Relaxed structures from a DFT study of these cases:
- an O vacancy with added Cl near the interface of amorphous SiO2 on amorphous InGaZnO4 (model 2)
- an O vacancy near the interface of amorphous SiO2 on amorphous InGaZnO4 (model 2)

They can include metastable forms and reference structures, such as a clean host or a free molecule. Learned potentials proposed many of the starting structures, and made any amorphous part.

A periodic cell (ClGa20In20O149Si35Zn20, charge +1), relaxed in r2SCAN:
245
Lattice="11 0 0 0 11 0 0 0 26.7144" pbc="T T T"
O 1.398 6.945 0.045
In 0.077 9.048 0.044
O 6.92 1.282 0.121
In 8.641 6.19 0.097
O 3.424 9.104 0.135
Zn 8.9 0.955 0.211
Zn 10.49 3.375 0.539
Cl 6.687 4.152 0.547
O 6.792 7.078 0.775
O 6.927 9.635 1.021
O 9.799 10.459 1.045
Ga 2.536 10.562 1.133
O 9.874 7.653 1.172
Zn 2.792 7.641 1.34
Zn 2.204 2.647 1.644
Zn 6.119 0.321 1.672
O 9.335 2.299 1.706
Zn 0.163 6.154 1.652
O 4.074 6.288 1.731
O 1.437 9.165 1.831
O 0.794 4.121 1.89
O 4.221 10.993 1.869
O 9.068 5.287 2.042
O 1.579 0.903 2.107
In 8.631 9.159 2.302
Zn 10.51 0.763 2.46
In 5.85 6.697 2.618
In 7.987 3.42 2.823
O 3.429 3.362 2.88
O 1.502 6.751 2.938
O 6.547 1.899 3.238
In 3.004 5.329 3.302
O 7.584 7.681 3.47
Ga 4.461 10.202 3.547
O 8.899 10.82 3.56
O 6.864 5.103 3.681
Ga 1.501 8.499 3.668
O 3.435 8.708 3.728
O 6.297 10.224 3.728
Ga 8.71 6.064 3.768
Zn 4.724 2.395 3.931
In 0.221 3.695 3.865
Zn 1.878 0.803 4.212
O 0.16 1.692 4.203
O 9.281 4.135 4.432
O 4.546 6.339 4.441
O 3.806 0.646 4.499
Ga 7.301 0.653 4.511
O 10.075 6.905 4.596
O 0.864 10.012 4.597
O 1.653 4.684 5.087
Zn 6.91 8.689 5.137
Zn 10.061 0.141 5.153
Ga 5.807 5.177 5.334
O 4.583 3.695 5.463
Ga 3.701 7.77 5.479
O 8.619 1.442 5.605
O 1.768 7.794 5.565
O 5.028 9.077 5.923
O 8.287 9.65 6.128
O 6.178 0.996 6.213
Ga 2.836 3.643 6.158
In 0.215 6.395 6.226
O 6.666 6.78 6.153
O 2.41 1.835 6.316
O 7.066 4.244 6.419
In 4.27 0.151 6.53
In 9.089 3.299 6.463
Ga 1.074 9.517 6.462
O 10.991 0.034 6.903
O 3.973 6.733 7.031
O 9.55 5.322 7.201
Zn 7.89 0.429 7.312
Zn 6.213 2.706 7.305
Ga 7.746 5.837 7.348
O 2.684 9.911 7.254
Ga 0.921 1.518 7.43
O 10.957 3.079 7.421
Zn 5.57 7.8 7.489
O 10.866 8.372 7.475
Ga 9.039 8.88 7.602
O 2.888 4.162 7.901
O 8.084 2.289 8.14
O 1.079 6.112 8.216
Ga 2.988 6.008 8.377
O 8.202 7.442 8.377
O 4.431 0.651 8.591
Zn 0.059 4.503 8.773
O 8.376 10.166 8.806
Zn 3.359 2.535 8.876
O 5.433 3.079 9.014
O 5.421 8.788 9.047
O 1.69 1.452 9.101
O 7.199 5.266 9.076
In 3.535 9.748 9.178
Ga 0.666 7.855 9.256
O 2.58 7.778 9.545
Ga 8.605 2.71 9.846
O 4.198 5.803 9.806
Ga 8.723 6.189 9.832
Ga 5.663 4.668 9.93
O 0.507 9.61 10.046
Zn 9.824 10.59 10.063
O 9.977 1.525 10.165
O 9.486 4.394 10.186
O 10.333 7.09 10.245
In 7.023 8.955 10.325
In 5.275 1.357 10.452
Ga 0.706 2.001 10.53
O 3.7 2.677 10.844
O 1.038 3.839 10.799
O 7.355 2.157 11.116
Ga 3.72 7.106 11.137
O 3.498 10.626 11.066
O 7.886 7.133 11.193
O 6.092 10.639 11.329
O 8.722 9.75 11.544
Ga 2.731 3.938 11.654
O 5.914 4.755 11.759
In 1.576 10.137 11.754
Zn 10.565 4.672 11.943
O 5.322 7.892 11.869
O 0.924 1.126 12.114
O 2.997 5.701 12.226
In 9.661 7.961 12.268
O 2.72 8.287 12.271
In 7.621 0.401 12.481
Zn 6.931 3.403 12.682
In 6.698 6.425 12.788
In 4.403 9.668 12.77
O 10.783 6.311 12.85
Zn 1.479 7.044 13.141
O 0.307 9.084 13.294
O 2.583 3.43 13.42
O 6.191 1.857 13.503
O 8.089 4.747 13.538
O 10.347 3.475 13.624
O 8.17 7.594 13.846
O 2.45 10.498 13.811
O 9.003 0.746 13.865
In 0.956 2.111 13.916
O 5.625 10.496 14.198
In 3.485 5.071 14.258
O 5.287 6.224 14.419
Si 1.141 9.859 14.49
Si 9.178 4.111 14.591
Si 5.626 1.01 14.778
O 0.18 0.078 15.016
O 2.167 6.495 15.025
Si 9.536 0.002 15.164
O 4.169 1.554 15.246
O 8.968 9.516 15.349
Si 8.164 8.128 15.373
O 8.307 3.046 15.454
O 4.015 8.229 15.619
Si 5.301 7.245 15.717
O 1.655 2.488 15.754
O 9.851 5.042 15.757
O 6.594 8.171 15.801
O 1.428 8.901 15.752
Si 2.506 7.738 16.02
O 6.612 1.165 16.069
Si 3.179 2.426 16.161
O 3.881 4.004 16.174
O 9.205 0.808 16.517
Si 7.997 1.877 16.52
O 8.853 7.256 16.526
O 5.112 6.234 16.97
Si 9.391 5.851 17.087
Si 4.667 4.757 17.442
O 2.508 7.398 17.584
O 3.194 1.96 17.695
O 5.932 3.888 17.853
O 8.236 5.085 17.922
O 7.99 2.439 18.035
O 10.555 6.172 18.162
O 0.751 0.81 18.378
Si 7.402 3.85 18.534
O 3.683 4.834 18.694
Si 2.031 1.773 18.796
Si 2.548 7.894 19.121
O 9.824 9.787 19.205
O 1.433 3.194 19.279
O 2.92 9.457 19.259
Si 10.828 0.06 19.499
Si 10.849 6.554 19.713
O 1.12 7.538 19.763
O 2.874 1.041 19.982
O 3.636 7.085 19.983
O 7.342 3.913 20.147
Si 3.814 5.5 20.172
O 9.902 1.158 20.277
O 9.686 7.442 20.437
Si 2.518 10.527 20.418
O 0.133 5.158 20.511
Si 9.273 9.006 20.566
O 0.922 10.473 20.556
Si 1.279 4.015 20.665
O 5.274 5.36 20.796
O 2.669 4.773 21.049
O 7.686 9.039 20.956
Si 6.458 4.459 21.393
Si 9.327 0.632 21.706
O 7.702 0.551 21.798
O 0.989 2.892 21.798
O 9.788 10.03 21.783
O 3.178 10.19 21.825
O 5.723 3.228 22.152
Si 7.24 10.02 22.201
O 7.331 5.345 22.4
O 5.667 9.785 22.376
O 9.927 1.596 22.853
Si 4.313 10.459 22.912
O 4.628 1.025 23.122
Si 0.376 2.265 23.141
Si 5.101 2.514 23.427
O 9.721 5.143 23.414
O 8.688 7.471 23.358
Si 8.291 5.907 23.571
O 7.91 9.854 23.691
O 1.218 1.137 23.978
O 3.777 3.247 24.075
O 0.402 3.443 24.24
O 3.775 9.83 24.294
O 1.087 5.941 24.365
Si 8.872 8.732 24.36
Si 10.841 4.913 24.525
O 6.268 2.552 24.593
O 10.359 9.092 24.818
O 7.714 5.675 25.039
O 3.328 7.267 24.969
Si 3.993 8.692 25.407
Si 2.185 6.256 25.51
Si 1.006 1.177 25.598
Si 3.291 3.318 25.611
O 5.595 8.539 25.554
O 8.159 8.347 25.805
O 2.877 4.828 25.978
O 10.555 1.697 26.102
O 10.304 4.939 26.085
O 2.078 2.353 26.183
Si 6.08 2.473 26.177
O 1.448 10.777 26.269
O 4.499 2.628 26.506
Si 6.764 8.462 26.63

A periodic cell (ClGa20In20O149Si35Zn20, net moment 1 μB), relaxed in r2SCAN:
245
Lattice="11 0 0 0 11 0 0 0 26.7144" pbc="T T T"
In 0.096 9.031 0.041
O 6.93 1.326 0.081
In 8.698 6.202 0.106
O 3.462 9.096 0.124
Zn 8.947 0.999 0.194
Cl 6.735 4.182 0.536
Zn 10.576 3.457 0.594
O 6.815 7.082 0.787
O 6.903 9.648 1.004
O 9.802 10.47 1.024
Ga 2.564 10.558 1.114
O 9.836 7.702 1.23
Zn 2.717 7.586 1.263
Zn 6.127 0.363 1.616
O 9.373 2.32 1.691
Zn 2.232 2.619 1.703
O 4.045 6.278 1.688
O 4.246 0.011 1.849
O 1.463 9.184 1.826
O 0.865 4.082 1.993
O 1.608 0.878 2.128
O 9.05 5.29 2.069
Zn 10.815 6.355 2.316
In 8.59 9.175 2.3
Zn 10.537 0.748 2.437
In 5.798 6.699 2.607
O 3.54 3.351 2.842
In 7.964 3.361 2.798
O 1.557 6.811 2.912
O 6.547 1.829 3.213
In 2.955 5.279 3.226
O 7.553 7.644 3.495
Ga 4.49 10.213 3.514
O 8.901 10.81 3.557
O 6.795 5.054 3.669
Ga 1.591 8.559 3.652
O 3.494 8.71 3.742
Ga 8.55 5.984 3.835
O 6.311 10.167 3.764
In 0.164 3.653 3.914
Zn 4.744 2.365 3.956
O 0.138 1.643 4.207
Zn 1.885 0.807 4.25
O 9.188 4.061 4.439
O 4.497 6.282 4.431
O 10.162 6.683 4.378
O 3.823 0.623 4.507
Ga 7.314 0.608 4.51
O 0.887 10.007 4.615
O 1.638 4.67 5.099
Zn 10.069 0.117 5.152
Zn 6.88 8.661 5.151
Ga 5.756 5.14 5.345
O 4.582 3.627 5.519
Ga 3.707 7.717 5.481
O 8.614 1.389 5.631
O 1.778 7.779 5.557
O 5.02 9.022 5.978
O 6.657 6.741 6.144
O 8.295 9.593 6.117
O 6.177 0.955 6.217
Ga 2.814 3.612 6.16
In 0.251 6.339 6.165
O 2.358 1.806 6.288
O 7.04 4.219 6.432
In 4.282 0.087 6.529
In 9.055 3.263 6.472
Ga 1.071 9.487 6.47
O 10.971 10.991 6.926
O 3.981 6.666 7.037
O 9.546 5.323 7.136
Zn 7.881 0.397 7.313
Zn 6.172 2.674 7.294
Ga 7.734 5.804 7.347
O 2.672 9.89 7.273
Ga 0.898 1.486 7.434
O 10.918 3.041 7.446
Zn 5.562 7.752 7.513
O 10.86 8.322 7.454
Ga 9.04 8.844 7.598
O 2.856 4.112 7.915
O 8.058 2.262 8.151
O 1.08 6.089 8.214
Ga 2.985 5.957 8.383
O 8.19 7.413 8.383
O 4.429 0.622 8.592
Zn 0.06 4.487 8.754
O 8.375 10.134 8.804
Zn 3.354 2.491 8.88
O 5.425 3.05 9.025
O 1.676 1.421 9.104
O 7.202 5.235 9.087
O 5.412 8.745 9.074
Ga 0.669 7.818 9.242
In 3.53 9.72 9.184
O 2.585 7.745 9.557
Ga 8.605 2.696 9.839
O 4.19 5.761 9.82
Ga 8.722 6.171 9.833
Ga 5.663 4.637 9.937
O 0.519 9.579 10.037
Zn 9.842 10.566 10.035
O 9.967 1.502 10.183
O 9.493 4.379 10.18
O 10.333 7.072 10.249
In 7.036 8.943 10.317
In 5.274 1.325 10.454
Ga 0.7 1.983 10.532
O 1.04 3.816 10.818
O 3.69 2.638 10.855
O 7.362 2.149 11.124
Ga 3.716 7.09 11.134
O 3.506 10.607 11.073
O 7.889 7.117 11.199
O 6.107 10.616 11.349
O 8.744 9.739 11.539
Ga 2.738 3.919 11.653
O 5.906 4.734 11.773
In 1.579 10.118 11.751
Zn 10.571 4.662 11.936
O 5.315 7.863 11.887
O 0.918 1.104 12.117
O 2.99 5.687 12.231
In 9.668 7.945 12.261
O 2.719 8.273 12.283
In 7.664 0.402 12.452
Zn 6.927 3.384 12.689
In 6.7 6.41 12.787
In 4.417 9.652 12.769
O 10.782 6.294 12.861
Zn 1.48 7.027 13.139
O 0.305 9.073 13.302
O 2.598 3.414 13.426
O 6.21 1.824 13.512
O 8.088 4.73 13.549
O 10.351 3.459 13.632
O 8.174 7.584 13.85
O 2.447 10.495 13.817
O 9.005 0.742 13.881
In 0.968 2.097 13.91
O 5.603 10.468 14.233
In 3.495 5.064 14.251
O 5.298 6.208 14.432
Si 1.142 9.85 14.492
Si 9.182 4.096 14.594
Si 5.633 0.986 14.784
O 0.181 0.063 15.033
O 2.174 6.48 15.035
O 4.181 1.553 15.25
Si 9.539 10.995 15.175
Si 8.17 8.119 15.374
O 8.964 9.511 15.362
O 8.31 3.038 15.467
O 4.024 8.214 15.629
Si 5.31 7.232 15.724
O 1.66 2.475 15.755
O 9.857 5.028 15.762
O 6.603 8.155 15.816
O 1.435 8.89 15.753
Si 2.512 7.728 16.022
O 6.615 1.151 16.083
Si 3.186 2.42 16.158
O 3.886 3.998 16.178
O 9.207 0.8 16.531
Si 7.998 1.867 16.529
O 8.87 7.25 16.525
O 5.124 6.225 16.982
Si 9.393 5.842 17.085
Si 4.666 4.751 17.447
O 2.511 7.4 17.59
O 3.201 1.953 17.695
O 5.922 3.878 17.881
O 8.224 5.082 17.91
O 7.987 2.436 18.045
O 10.549 6.154 18.172
O 0.755 0.807 18.378
Si 7.402 3.85 18.541
O 3.669 4.843 18.687
Si 2.035 1.772 18.793
Si 2.542 7.9 19.125
O 9.829 9.784 19.209
O 1.438 3.197 19.268
O 2.924 9.46 19.272
Si 10.832 0.058 19.5
Si 10.848 6.551 19.718
O 1.107 7.551 19.755
O 2.875 1.044 19.983
O 3.618 7.086 19.995
O 7.364 3.932 20.155
Si 3.815 5.503 20.167
O 9.909 1.158 20.277
O 9.681 7.439 20.438
Si 2.52 10.533 20.429
O 0.151 5.161 20.516
Si 9.275 9.006 20.571
O 0.924 10.474 20.559
Si 1.291 4.008 20.663
O 5.29 5.381 20.756
O 2.686 4.758 21.05
O 7.687 9.049 20.954
Si 6.464 4.489 21.388
Si 9.343 0.634 21.712
O 7.718 0.563 21.797
O 1.002 2.87 21.776
O 9.795 10.029 21.785
O 3.171 10.205 21.841
O 5.709 3.264 22.133
Si 7.241 10.035 22.198
O 5.663 9.834 22.348
O 7.312 5.385 22.404
O 9.95 1.594 22.854
Si 4.317 10.503 22.914
O 4.613 1.075 23.095
Si 0.4 2.269 23.14
Si 5.085 2.562 23.418
O 9.698 5.123 23.393
O 8.714 7.484 23.359
Si 8.293 5.924 23.576
O 7.897 9.854 23.687
O 1.245 1.154 23.982
O 3.771 3.304 24.063
O 0.434 3.47 24.204
O 1.059 5.978 24.278
O 3.824 9.89 24.313
Si 8.877 8.748 24.365
Si 10.839 4.927 24.497
O 6.265 2.597 24.566
O 10.355 9.138 24.814
O 3.344 7.311 24.859
O 7.726 5.708 25.048
Si 2.154 6.348 25.414
Si 4.016 8.704 25.387
O 5.616 8.51 25.527
Si 1.038 1.213 25.608
Si 3.281 3.4 25.604
O 8.174 8.357 25.811
O 2.828 4.911 25.924
O 10.596 1.753 26.103
O 10.313 4.944 26.051
O 2.106 2.395 26.177
Si 6.09 2.53 26.155
O 1.477 10.806 26.268
O 4.516 2.733 26.485
O 1.376 7.126 26.597
Si 6.768 8.454 26.626

A periodic cell (ClGa20In20O149Si35Zn20, charge +1), relaxed in r2SCAN:
245
Lattice="11 0 0 0 11 0 0 0 26.7144" pbc="T T T"
In 0.014 9.073 0.049
O 3.333 9.17 0.069
Zn 9.079 1.292 0.218
In 8.702 6.332 0.399
Zn 10.708 3.689 0.729
O 7.006 7.605 0.847
O 9.757 10.624 0.944
Cl 6.736 4.711 0.963
O 6.689 10.099 1.028
Ga 2.541 10.62 1.097
Zn 2.684 7.635 1.222
Zn 6.049 0.943 1.317
O 9.78 7.92 1.359
O 4.258 0.223 1.731
Zn 2.417 2.635 1.714
O 4.08 6.416 1.666
O 9.497 2.529 1.826
O 1.432 9.253 1.817
O 1.635 0.95 2.127
O 1.095 4.139 2.053
O 9.271 5.466 2.272
In 8.394 9.393 2.265
Zn 10.582 0.822 2.431
In 5.87 6.732 2.566
Zn 10.798 6.717 2.565
O 3.733 3.465 2.767
In 7.995 3.533 2.845
O 1.612 6.93 2.961
O 6.586 1.952 3.158
In 2.979 5.341 3.161
Ga 4.604 10.382 3.367
O 7.555 7.748 3.516
O 8.954 10.935 3.531
Ga 1.702 8.699 3.654
O 3.587 8.887 3.701
O 6.887 5.187 3.83
O 6.377 10.242 3.824
In 0.175 3.707 3.867
Zn 4.806 2.479 4.003
Ga 8.572 6.125 4
O 0.198 1.715 4.226
Zn 1.946 0.89 4.275
O 4.53 6.376 4.389
O 3.898 0.721 4.457
Ga 7.355 0.726 4.463
O 9.266 4.17 4.515
O 10.146 6.899 4.545
O 0.951 10.103 4.623
Zn 10.102 0.21 5.149
O 1.643 4.735 5.076
Zn 6.9 8.761 5.181
Ga 5.75 5.264 5.415
Ga 3.77 7.799 5.45
O 4.584 3.744 5.524
O 8.638 1.489 5.61
O 1.854 7.873 5.562
O 5.051 9.081 6.027
O 8.341 9.679 6.134
O 6.201 1.062 6.192
Ga 2.817 3.694 6.155
In 0.306 6.422 6.217
O 6.703 6.837 6.182
O 2.394 1.876 6.262
In 4.332 0.141 6.493
In 9.087 3.345 6.509
O 7.048 4.304 6.482
Ga 1.111 9.564 6.471
O 10.995 0.06 6.916
O 4.041 6.674 6.989
O 9.576 5.399 7.165
Zn 7.918 0.457 7.289
Zn 6.214 2.734 7.315
O 2.702 9.997 7.27
Ga 0.935 1.548 7.418
Ga 7.767 5.877 7.384
O 10.963 3.108 7.45
Zn 5.576 7.806 7.542
O 10.906 8.39 7.46
Ga 9.078 8.911 7.611
O 2.872 4.168 7.915
O 8.093 2.308 8.157
O 1.119 6.137 8.212
Ga 3.03 6.021 8.363
O 8.232 7.486 8.416
O 4.486 0.669 8.576
Zn 0.134 4.516 8.803
O 8.398 10.197 8.81
Zn 3.397 2.541 8.866
O 5.452 3.101 9.036
O 1.721 1.466 9.08
O 7.231 5.303 9.114
O 5.424 8.775 9.11
In 3.557 9.788 9.176
Ga 0.701 7.878 9.251
O 2.618 7.801 9.518
O 4.231 5.824 9.796
Ga 8.629 2.726 9.856
Ga 5.691 4.689 9.942
Ga 8.765 6.215 9.856
O 0.544 9.637 10.028
Zn 9.855 10.606 10.061
O 10 1.541 10.171
O 9.514 4.411 10.185
O 10.375 7.115 10.254
In 7.073 8.974 10.32
In 5.297 1.357 10.457
Ga 0.737 2.003 10.514
O 3.705 2.662 10.845
O 1.056 3.848 10.782
O 7.375 2.165 11.127
Ga 3.749 7.121 11.126
O 3.521 10.644 11.075
O 7.913 7.146 11.221
O 6.119 10.641 11.35
O 8.756 9.766 11.548
Ga 2.749 3.941 11.64
O 5.896 4.764 11.777
In 1.594 10.139 11.758
Zn 10.572 4.665 11.942
O 5.332 7.885 11.909
O 0.939 1.128 12.1
O 3.018 5.703 12.209
In 9.672 7.967 12.296
O 2.726 8.292 12.251
In 7.657 0.415 12.483
Zn 6.895 3.393 12.685
In 6.707 6.428 12.806
In 4.426 9.673 12.769
O 10.787 6.302 12.851
Zn 1.499 7.015 13.09
O 0.301 9.092 13.286
O 2.58 3.427 13.405
O 6.19 1.835 13.518
O 8.073 4.731 13.514
O 10.328 3.45 13.602
O 2.438 10.495 13.82
O 9.018 0.755 13.889
In 0.954 2.102 13.9
O 8.174 7.596 13.877
In 3.511 5.045 14.246
O 5.609 10.478 14.242
O 5.303 6.189 14.457
Si 1.131 9.847 14.496
Si 9.154 4.085 14.561
Si 5.619 0.998 14.8
O 2.169 6.465 14.961
O 0.171 0.051 15.054
Si 9.527 0.011 15.199
O 4.157 1.547 15.259
O 8.279 3.043 15.448
Si 8.164 8.127 15.405
O 8.915 9.543 15.384
O 1.633 2.473 15.742
O 9.818 5.031 15.71
O 4.006 8.179 15.67
O 1.423 8.862 15.736
Si 5.297 7.201 15.763
O 6.6 8.113 15.861
Si 2.481 7.68 15.991
O 6.596 1.175 16.1
Si 3.15 2.4 16.172
O 3.852 3.976 16.198
O 9.194 0.833 16.545
Si 7.98 1.897 16.544
O 8.921 7.277 16.538
Si 9.364 5.819 17.045
O 5.087 6.192 17.015
Si 4.612 4.724 17.48
O 2.402 7.246 17.532
O 3.14 1.909 17.7
O 5.864 3.859 17.945
O 8.143 5.12 17.854
O 7.976 2.489 18.056
O 10.557 5.985 18.118
O 0.673 0.802 18.431
Si 7.364 3.895 18.553
O 3.599 4.795 18.712
Si 2.01 1.697 18.828
Si 2.425 7.797 19.047
O 2.714 9.38 19.084
O 9.883 9.671 19.091
O 1.444 3.114 19.349
Si 10.772 10.989 19.518
Si 10.78 6.404 19.664
O 1.027 7.415 19.741
O 3.545 7.067 19.944
O 2.875 0.896 19.957
O 7.342 4.049 20.175
Si 3.717 5.488 20.178
O 9.555 7.275 20.286
Si 2.459 10.382 20.341
O 9.727 0.929 20.37
Si 9.235 8.858 20.374
O 0.041 5.046 20.523
O 7.618 9.002 20.602
O 0.877 10.457 20.596
Si 1.226 3.951 20.709
O 5.176 5.363 20.811
O 2.585 4.769 21.082
Si 6.324 4.415 21.391
O 3.181 9.793 21.638
O 9.797 9.698 21.693
Si 9.35 0.289 21.828
O 0.904 2.849 21.846
O 5.63 3.071 21.95
Si 7.229 9.548 22.099
O 7.779 0.097 22.222
O 5.657 9.543 22.393
O 4.364 0.867 22.584
O 6.995 5.248 22.62
Si 4.256 10.269 22.726
O 10.032 1.248 22.933
Si 4.946 2.239 23.142
Si 0.295 2.237 23.195
O 7.952 8.532 23.154
O 9.388 5.328 23.557
O 3.753 3.105 23.879
Si 7.834 5.292 23.988
O 1.319 1.353 24.092
O 10.942 3.466 24.162
O 3.748 9.882 24.207
O 6.082 1.896 24.251
O 0.931 5.892 24.29
Si 10.619 4.985 24.548
Si 8.541 8.203 24.605
O 3.205 7.36 24.798
O 7.367 4.055 24.943
O 7.819 6.672 24.948
O 10.078 8.164 25.043
Si 3.89 8.741 25.341
Si 3.514 3.455 25.449
Si 2.076 6.327 25.365
Si 6.454 2.815 25.531
O 5.469 8.539 25.618
Si 1.219 1.364 25.715
O 2.858 4.904 25.713
O 7.891 9.242 25.665
O 4.98 3.262 26.131
O 10.098 5.028 26.115
O 2.51 2.352 26.222
O 10.877 2.01 26.335
O 1.424 10.853 26.253
O 7.196 1.885 26.65
O 1.349 7.059 26.613
Si 6.646 8.912 26.637

A periodic cell (ClGa20In20O149Si35Zn20, charge +1), relaxed in r2SCAN:
245
Lattice="11 0 0 0 11 0 0 0 26.7144" pbc="T T T"
In 0.098 9.036 0.044
O 6.938 1.338 0.1
In 8.699 6.213 0.096
O 3.468 9.104 0.138
Zn 8.953 1.007 0.2
Cl 6.753 4.186 0.549
Zn 10.575 3.465 0.593
O 6.818 7.087 0.797
O 6.9 9.648 1.007
O 9.802 10.476 1.035
Ga 2.565 10.561 1.123
O 9.834 7.71 1.242
Zn 2.726 7.592 1.26
Zn 6.118 0.359 1.605
O 9.387 2.328 1.712
Zn 2.24 2.618 1.681
O 4.049 6.278 1.691
O 1.463 9.188 1.837
O 4.244 0.023 1.865
O 0.871 4.094 2
O 1.614 0.884 2.146
O 9.06 5.297 2.071
Zn 10.83 6.354 2.293
In 8.584 9.179 2.294
Zn 10.548 0.744 2.438
In 5.806 6.687 2.602
In 7.965 3.367 2.795
O 3.515 3.344 2.865
O 1.561 6.812 2.914
O 6.549 1.843 3.231
In 2.951 5.28 3.217
O 7.556 7.643 3.497
Ga 4.493 10.216 3.523
O 8.9 10.805 3.563
O 6.808 5.056 3.673
Ga 1.595 8.56 3.654
O 3.497 8.712 3.748
Ga 8.563 5.988 3.828
O 6.313 10.172 3.765
In 0.16 3.641 3.899
Zn 4.741 2.365 3.962
O 0.136 1.641 4.215
Zn 1.89 0.815 4.263
O 9.199 4.057 4.435
O 4.5 6.282 4.42
O 10.172 6.679 4.377
O 3.83 0.622 4.524
Ga 7.318 0.612 4.513
O 0.892 10.006 4.619
O 1.615 4.666 5.09
Zn 10.067 0.111 5.154
Zn 6.886 8.665 5.15
Ga 5.752 5.142 5.345
O 4.567 3.641 5.512
Ga 3.71 7.717 5.476
O 8.618 1.394 5.633
O 1.777 7.773 5.557
O 5.028 9.019 5.973
O 6.653 6.74 6.135
O 8.303 9.593 6.115
O 6.185 0.956 6.222
Ga 2.801 3.62 6.156
In 0.243 6.347 6.172
O 2.34 1.819 6.27
O 7.037 4.215 6.421
In 4.301 0.073 6.536
In 9.057 3.269 6.476
Ga 1.075 9.491 6.471
O 10.973 10.994 6.923
O 3.984 6.66 7.023
O 9.538 5.331 7.096
Zn 7.894 0.401 7.319
Zn 6.183 2.672 7.298
Ga 7.735 5.806 7.335
O 2.68 9.886 7.267
Ga 0.891 1.494 7.428
O 10.92 3.056 7.445
O 10.86 8.324 7.446
Zn 5.564 7.746 7.511
Ga 9.038 8.846 7.602
O 2.844 4.12 7.909
O 8.061 2.266 8.151
O 1.073 6.086 8.202
Ga 2.982 5.97 8.377
O 8.191 7.407 8.368
O 4.428 0.624 8.588
Zn 0.11 4.464 8.796
O 8.371 10.132 8.802
Zn 3.353 2.498 8.874
O 5.417 3.056 9.014
O 1.68 1.426 9.09
O 7.206 5.229 9.07
O 5.411 8.751 9.06
Ga 0.663 7.822 9.239
In 3.528 9.721 9.187
O 2.577 7.743 9.537
Ga 8.606 2.691 9.845
O 4.197 5.773 9.804
Ga 8.72 6.166 9.826
Ga 5.665 4.642 9.927
O 0.506 9.581 10.03
Zn 9.821 10.564 10.056
O 9.973 1.499 10.163
O 9.493 4.375 10.173
O 10.326 7.072 10.233
In 7.014 8.934 10.333
In 5.276 1.338 10.45
Ga 0.704 1.972 10.527
O 3.687 2.64 10.845
O 1.038 3.817 10.785
O 7.355 2.14 11.118
Ga 3.72 7.083 11.134
O 3.492 10.602 11.068
O 7.883 7.109 11.188
O 6.088 10.622 11.328
O 8.718 9.731 11.542
Ga 2.733 3.916 11.649
In 1.568 10.112 11.747
O 5.915 4.734 11.755
Zn 10.562 4.65 11.938
O 5.319 7.873 11.873
O 0.92 1.103 12.111
O 2.997 5.679 12.223
In 9.659 7.94 12.261
O 2.715 8.264 12.266
In 7.616 0.382 12.482
Zn 6.934 3.385 12.684
O 10.785 6.292 12.838
In 6.698 6.404 12.787
In 4.395 9.648 12.776
Zn 1.48 7.021 13.141
O 0.301 9.068 13.286
O 2.577 3.412 13.414
O 6.185 1.844 13.504
O 8.093 4.733 13.531
O 10.349 3.462 13.624
O 8.171 7.579 13.839
O 2.445 10.477 13.806
O 9.002 0.742 13.86
In 0.955 2.091 13.914
O 5.629 10.481 14.195
In 3.481 5.049 14.259
O 5.285 6.202 14.412
Si 1.134 9.842 14.484
Si 9.18 4.101 14.59
Si 5.626 0.995 14.779
O 0.175 0.062 15.01
O 2.166 6.476 15.027
Si 9.53 10.997 15.16
O 4.165 1.53 15.251
O 8.953 9.513 15.337
Si 8.163 8.118 15.365
O 8.304 3.039 15.451
O 4.015 8.213 15.601
Si 5.299 7.226 15.708
O 1.422 8.882 15.742
O 1.656 2.471 15.751
O 9.851 5.034 15.754
O 6.593 8.151 15.791
Si 2.507 7.727 16.016
O 6.613 1.156 16.07
Si 3.179 2.408 16.164
O 3.884 3.985 16.172
O 9.204 0.804 16.513
Si 7.995 1.873 16.522
O 8.865 7.255 16.517
O 5.111 6.218 16.961
Si 9.386 5.846 17.083
Si 4.661 4.746 17.443
O 2.517 7.409 17.583
O 3.191 1.949 17.699
O 5.918 3.877 17.878
O 8.214 5.085 17.899
O 7.987 2.44 18.035
O 10.54 6.158 18.171
O 0.749 0.806 18.387
Si 7.399 3.852 18.538
O 3.663 4.844 18.681
Si 2.029 1.771 18.803
Si 2.542 7.903 19.122
O 9.82 9.79 19.22
O 1.434 3.196 19.277
O 2.924 9.463 19.274
Si 10.829 0.059 19.512
Si 10.844 6.555 19.718
O 1.106 7.552 19.746
O 2.871 1.044 19.993
O 3.619 7.087 19.988
O 7.363 3.933 20.152
Si 3.813 5.504 20.162
O 9.912 1.161 20.295
O 9.681 7.442 20.444
Si 2.518 10.531 20.435
O 0.148 5.165 20.517
Si 9.272 9.008 20.582
O 0.922 10.47 20.567
Si 1.288 4.014 20.667
O 5.288 5.378 20.751
O 2.685 4.763 21.049
O 7.685 9.051 20.97
Si 6.465 4.492 21.385
Si 9.347 0.635 21.727
O 7.721 0.567 21.818
O 1.001 2.885 21.793
O 9.793 10.028 21.8
O 3.17 10.203 21.849
O 5.715 3.271 22.143
Si 7.241 10.04 22.21
O 7.314 5.392 22.401
O 5.663 9.842 22.367
O 9.957 1.591 22.874
Si 4.313 10.51 22.92
O 4.601 1.084 23.103
Si 0.403 2.274 23.151
Si 5.086 2.567 23.421
O 9.693 5.113 23.405
O 8.728 7.479 23.372
Si 8.291 5.923 23.576
O 7.893 9.85 23.703
O 1.254 1.163 23.999
O 3.777 3.313 24.078
O 0.435 3.469 24.229
O 1.053 5.983 24.291
O 3.821 9.902 24.326
Si 8.881 8.75 24.369
Si 10.837 4.927 24.504
O 6.265 2.593 24.576
O 10.355 9.147 24.828
O 3.335 7.319 24.876
O 7.72 5.708 25.05
Si 2.148 6.353 25.424
Si 4.013 8.713 25.392
O 5.613 8.509 25.535
Si 1.045 1.221 25.62
Si 3.288 3.411 25.615
O 8.178 8.351 25.821
O 2.822 4.918 25.942
O 10.605 1.76 26.13
O 10.312 4.952 26.064
O 2.116 2.4 26.203
Si 6.093 2.535 26.162
O 1.476 10.813 26.285
O 4.523 2.751 26.506
O 1.371 7.128 26.614
Si 6.768 8.454 26.626
